Relaxed crystal structures

Ag5AsSe4I2 (Amm2), relaxed in r2SCAN+rVV10:
{"group": "Amm2", "cell": {"a": 7.907, "b": 11.945, "c": 6.642}, "sites": [["Ag", "2a", 0, 0, 0], ["Ag", "8f", 0.29, 0.1924, 0.4398], ["As", "2b", 0.5, 0, 0.0363], ["Se", "4c", 0.2596, 0, 0.2459], ["Se", "4e", 0.5, 0.1558, 0.8132], ["I", "4d", 0, 0.1685, 0.6918]]}

CsAgCl2 (P3121), relaxed in r2SCAN+rVV10:
{"group": "P3_121", "cell": {"a": 7.879, "c": 7.712}, "sites": [["Ag", "3a", 0.4561, 0, "1/3"], ["Cs", "3b", 0.3332, 0, "5/6"], ["Cl", "6c", 0.3964, 0.2724, 0.2309]]}

CsAgCl2 (C2/c), relaxed in r2SCAN+rVV10:
{"group": "C2/c", "cell": {"a": 7.702, "b": 11.86, "c": 5.67, "beta": 108.32}, "sites": [["Cs", "4e", 0, 0.3533, 0.25], ["Ag", "4e", 0, 0.9626, 0.25], ["Cl", "8f", 0.2289, 0.1127, 0.1419]]}

Cs2LiAg3Cl6 (C2), relaxed in r2SCAN+rVV10:
{"group": "C2", "cell": {"a": 11.976, "b": 9.592, "c": 5.862, "beta": 90.03}, "sites": [["Cs", "4c", 0.6865, 0, 0.2584], ["Li", "2a", 0, 0.8366, 0], ["Ag", "2a", 0, 0.1915, 0], ["Ag", "2b", 0, 0.1467, 0.5], ["Ag", "2b", 0, 0.8297, 0.5], ["Cl", "4c", 0.1177, 0.9877, 0.2177], ["Cl", "4c", 0.8623, 0.294, 0.267], ["Cl", "4c", 0.879, 0.7043, 0.221]]}

NaAgCl2 (P63mc), relaxed in r2SCAN+rVV10:
{"group": "P6_3mc", "cell": {"a": 3.894, "c": 12.949}, "sites": [["Ag", "2b", "2/3", "1/3", 0.12], ["Na", "2b", "2/3", "1/3", 0.3731], ["Cl", "2a", 0, 0, -0.0033], ["Cl", "2b", "1/3", "2/3", 0.2458]]}

KAgCl2 (P63mc), relaxed in r2SCAN+rVV10:
{"group": "P6_3mc", "cell": {"a": 4.104, "c": 13.653}, "sites": [["Ag", "2b", "2/3", "1/3", 0.105], ["K", "2b", "2/3", "1/3", 0.3596], ["Cl", "2a", 0, 0, -0.0004], ["Cl", "2b", "1/3", "2/3", 0.2156]]}

KAgCl2 (R-3m), relaxed in r2SCAN+rVV10:
{"group": "R-3m", "cell": {"a": 4.165, "c": 19.787}, "sites": [["K", "3a", 0, 0, 0], ["Ag", "3b", 0, 0, 0.5], ["Cl", "6c", 0, 0, 0.2385]]}

LiAgCl2 (P63mc), relaxed in r2SCAN+rVV10:
{"group": "P6_3mc", "cell": {"a": 3.692, "c": 12.711}, "sites": [["Ag", "2b", "2/3", "1/3", 0.134], ["Li", "2b", "2/3", "1/3", 0.3856], ["Cl", "2a", 0, 0, -0.0029], ["Cl", "2b", "1/3", "2/3", 0.2718]]}

NaLiAg2Cl4 (P3m1), relaxed in r2SCAN+rVV10:
{"group": "P3m1", "cell": {"a": 3.796, "c": 12.842}, "sites": [["Cl", "1a", 0, 0, 0], ["Ag", "1c", "2/3", "1/3", 0.1294], ["Cl", "1b", "1/3", "2/3", 0.2611], ["Li", "1c", "2/3", "1/3", 0.373], ["Cl", "1a", 0, 0, 0.4811], ["Ag", "1b", "1/3", "2/3", 0.6113], ["Cl", "1c", "2/3", "1/3", 0.7421], ["Na", "1b", "1/3", "2/3", 0.8724]]}

LiAgCl2 (P63mc), relaxed in r2SCAN:
{"group": "P6_3mc", "cell": {"a": 3.727, "c": 12.766}, "sites": [["Ag", "2b", "2/3", "1/3", 0.134], ["Li", "2b", "2/3", "1/3", 0.3858], ["Cl", "2a", 0, 0, -0.0026], ["Cl", "2b", "1/3", "2/3", 0.2711]]}
